Relaxed surfaces of PbHf2O6 (P42/mnm)

Miller indices refer to the conventional cell with roughly a = 4.8 Å, c = 9.8 Å. A slab's termination, or an adsorbate's site, needn't be the most stable one. Unless it was free, the lattice is the bulk crystal's, which may come from another functional.

A (110) slab (12 Hf, 36 O and 6 Pb atoms), relaxed in r2SCAN+rVV10:
54
Lattice="6.8943 0 0 0 9.8229 0 0 0 24.6318" pbc="T T F"
O 0 3.218 7.537
O 0 6.605 7.537
O 0 0 7.614
Hf 0 1.634 8.703
O 2.143 1.697 8.683
O 4.751 1.697 8.683
Pb 0 4.911 8.746
O 2.143 8.125 8.683
O 4.751 8.125 8.683
Hf 0 8.189 8.703
O 2.213 4.911 8.753
O 4.682 4.911 8.753
Pb 3.447 0 8.865
Hf 3.447 3.297 9.001
Hf 3.447 6.526 9.001
O 0 0 10.219
O 0 3.228 10.247
O 0 6.595 10.247
O 3.447 3.21 10.934
O 3.447 6.612 10.934
O 3.447 0 11.009
Pb 0 0 12.316
Hf 3.447 1.591 12.316
O 1.414 1.74 12.316
O 5.48 1.74 12.316
Hf 0 3.254 12.316
O 1.351 4.911 12.316
Pb 3.447 4.911 12.316
O 5.544 4.911 12.316
Hf 0 6.569 12.316
O 1.414 8.083 12.316
O 5.48 8.083 12.316
Hf 3.447 8.232 12.316
O 3.447 0 13.623
O 3.447 3.21 13.698
O 3.447 6.612 13.698
O 0 0 14.413
O 0 3.228 14.385
O 0 6.595 14.385
Hf 3.447 3.297 15.631
Hf 3.447 6.526 15.631
Pb 3.447 0 15.767
Hf 0 1.634 15.929
O 2.143 1.697 15.949
O 4.751 1.697 15.949
Pb 0 4.911 15.886
O 2.213 4.911 15.879
O 4.682 4.911 15.879
O 2.143 8.125 15.949
O 4.751 8.125 15.949
Hf 0 8.189 15.929
O 0 0 17.018
O 0 3.218 17.095
O 0 6.605 17.095

A (100) slab (12 Hf, 36 O and 6 Pb atoms), relaxed in r2SCAN+rVV10:
54
Lattice="4.875 0 0 0 9.8229 0 0 0 29.1232" pbc="T T F"
O 0.708 1.719 7.412
O 0.708 8.104 7.412
O 0.748 4.911 7.544
Pb 0.063 0 8.384
Hf 0.154 3.291 8.504
Hf 0.154 6.532 8.504
O 3.778 1.696 9.316
O 3.825 4.911 9.31
O 3.778 8.127 9.316
O 1.478 0 10.033
O 1.445 3.215 9.977
O 1.445 6.608 9.977
Hf 2.486 1.608 10.882
Pb 2.523 4.911 10.945
Hf 2.486 8.215 10.882
O 3.419 0 11.792
O 3.464 3.189 11.86
O 3.464 6.634 11.86
O 1.023 1.693 12.394
O 0.973 4.911 12.415
O 1.023 8.13 12.394
Pb 0.057 0 13.336
Hf 0.049 3.268 13.344
Hf 0.049 6.555 13.344
O 3.992 4.911 14.233
O 3.949 1.686 14.306
O 3.949 8.137 14.306
O 1.511 3.226 14.817
O 1.511 6.597 14.817
O 1.555 0 14.891
Hf 2.487 1.643 15.779
Pb 2.495 4.911 15.787
Hf 2.487 8.18 15.779
O 3.41 0 16.708
O 3.46 3.219 16.729
O 3.46 6.604 16.729
O 1.026 1.723 17.264
O 0.982 4.911 17.331
O 1.026 8.1 17.264
Pb 0.085 0 18.178
Hf 0.048 3.303 18.241
Hf 0.048 6.52 18.241
O 3.882 1.697 19.146
O 3.916 4.911 19.09
O 3.882 8.126 19.146
O 1.388 0 19.813
O 1.341 3.215 19.807
O 1.341 6.608 19.807
Hf 2.592 1.62 20.619
Hf 2.592 8.203 20.619
Pb 2.501 4.911 20.739
O 3.185 0 21.579
O 3.145 3.193 21.711
O 3.145 6.63 21.711

A (111) slab (16 Hf, 48 O and 8 Pb atoms), relaxed in r2SCAN+rVV10 with the first 27 atoms held:
72
Lattice="6.8943 0 0 3.4471 10.4102 0 0 0 28.4622" pbc="T T F"
O 3.447 4.402 11.874
Hf 6.894 0.808 12.063
O 6.894 7.698 12.202
O 1.297 2.351 12.605
Pb 3.447 2.351 12.605
O 5.597 2.351 12.605
O 3.447 7.415 13.007
Hf 6.894 3.894 13.146
O 3.447 0.301 13.336
Hf 3.447 5.443 13.69
O 5.526 5.389 13.671
O 8.263 5.389 13.671
O 6.894 0.066 14.005
Pb 6.894 6.986 14.231
O 3.447 3.495 14.457
Hf 3.447 8.529 14.773
O 5.526 8.583 14.792
O 8.263 8.583 14.792
O 6.894 3.26 15.126
Hf 6.894 10.077 15.316
O 3.447 6.556 15.455
O 2.15 1.21 15.857
O 4.744 1.21 15.857
Pb 6.894 1.21 15.857
O 6.894 6.274 16.26
Hf 3.447 2.753 16.399
O 3.447 9.57 16.588
O 6.894 2.394 7.475
Pb 6.894 9.24 7.676
O 2.077 0.626 8.126
O 4.817 0.626 8.126
Hf 6.894 0.595 8.469
O 6.894 5.74 8.545
Hf 3.447 1.904 8.916
O 3.447 9.056 8.934
Pb 6.894 3.716 9.042
O 2.199 3.584 9.194
O 4.695 3.584 9.194
O 6.894 8.595 9.764
Hf 3.447 4.999 10.029
O 6.894 1.548 10.148
O 4.788 6.532 10.3
O 9 6.532 10.3
Hf 6.894 6.564 10.343
O 3.447 1.224 10.736
Pb 3.447 8.185 10.843
O 6.894 4.628 11.154
O 4.828 9.755 11.545
O 8.961 9.755 11.545
Hf 6.894 9.599 11.561
O 2.077 4.195 16.934
O 4.817 4.195 16.934
Hf 6.894 4.379 16.994
O 6.894 9.317 17.248
Pb 3.447 5.806 17.554
O 6.894 2.325 17.806
O 4.792 7.43 18.143
O 8.996 7.43 18.143
Hf 6.894 7.283 18.219
O 3.447 1.993 18.338
Hf 3.447 8.934 18.422
O 6.894 5.363 18.689
Pb 6.894 10.314 19.197
O 4.694 10.357 19.257
O 9.095 10.357 19.257
O 3.447 4.963 19.468
Hf 6.894 1.582 19.614
O 6.894 8.381 19.884
Hf 3.447 3.091 19.973
O 1.605 2.413 20.556
O 5.289 2.413 20.556
O 3.447 1.304 21.013

A (101) slab (12 Hf, 36 O and 6 Pb atoms), relaxed in r2SCAN+rVV10:
54
Lattice="4.875 0 0 0 10.9661 0 0 0 28.1004" pbc="T T F"
O 1.92 5.172 7.297
O 3.662 1.625 7.475
Pb 2.679 3.347 7.742
O 1.682 8.053 8.771
O 1.052 2.667 8.939
Hf 4.788 0.795 9.048
Hf 2.37 6.252 9.026
O 3.873 10.079 9.075
O 3.691 4.57 9.181
O 1.476 0.089 10.171
Hf 2.489 9.176 10.192
O 1.118 5.516 10.319
O 3.501 7.306 10.43
O 3.95 1.876 10.473
Hf 0.11 3.7 10.497
O 1.036 8.598 11.709
O 1.554 3.05 11.799
Pb 2.48 1.084 11.879
Pb 0.04 6.679 11.895
O 3.441 10.158 11.942
O 4.008 4.699 12.037
O 0.941 0.468 13.204
O 1.572 5.956 13.236
Hf 2.498 4.09 13.346
Hf 0.035 9.554 13.271
O 3.48 2.229 13.459
O 3.937 7.732 13.512
O 1.043 3.384 14.642
O 1.5 8.847 14.588
Hf 0.061 1.523 14.755
Hf 2.472 7.025 14.83
O 3.378 5.145 14.897
O 4.01 10.623 14.864
O 1.571 0.915 16.063
Pb 0.042 4.529 16.221
O 1.004 6.421 16.159
Pb 2.478 9.9 16.205
O 3.991 2.563 16.302
O 3.473 7.981 16.391
Hf 2.547 1.914 17.604
O 1.512 3.737 17.627
O 1.063 9.274 17.671
O 3.556 0.098 17.781
O 3.913 5.524 17.929
Hf 0.051 7.403 17.909
O 1.254 1.043 18.919
O 1.435 6.5 19.025
Hf 2.35 4.818 19.052
Hf 4.807 10.327 19.075
O 3.489 2.947 19.161
O 4.119 8.527 19.33
Pb 0.242 2.267 20.358
O 1.225 3.988 20.625
O 4.358 0.441 20.804
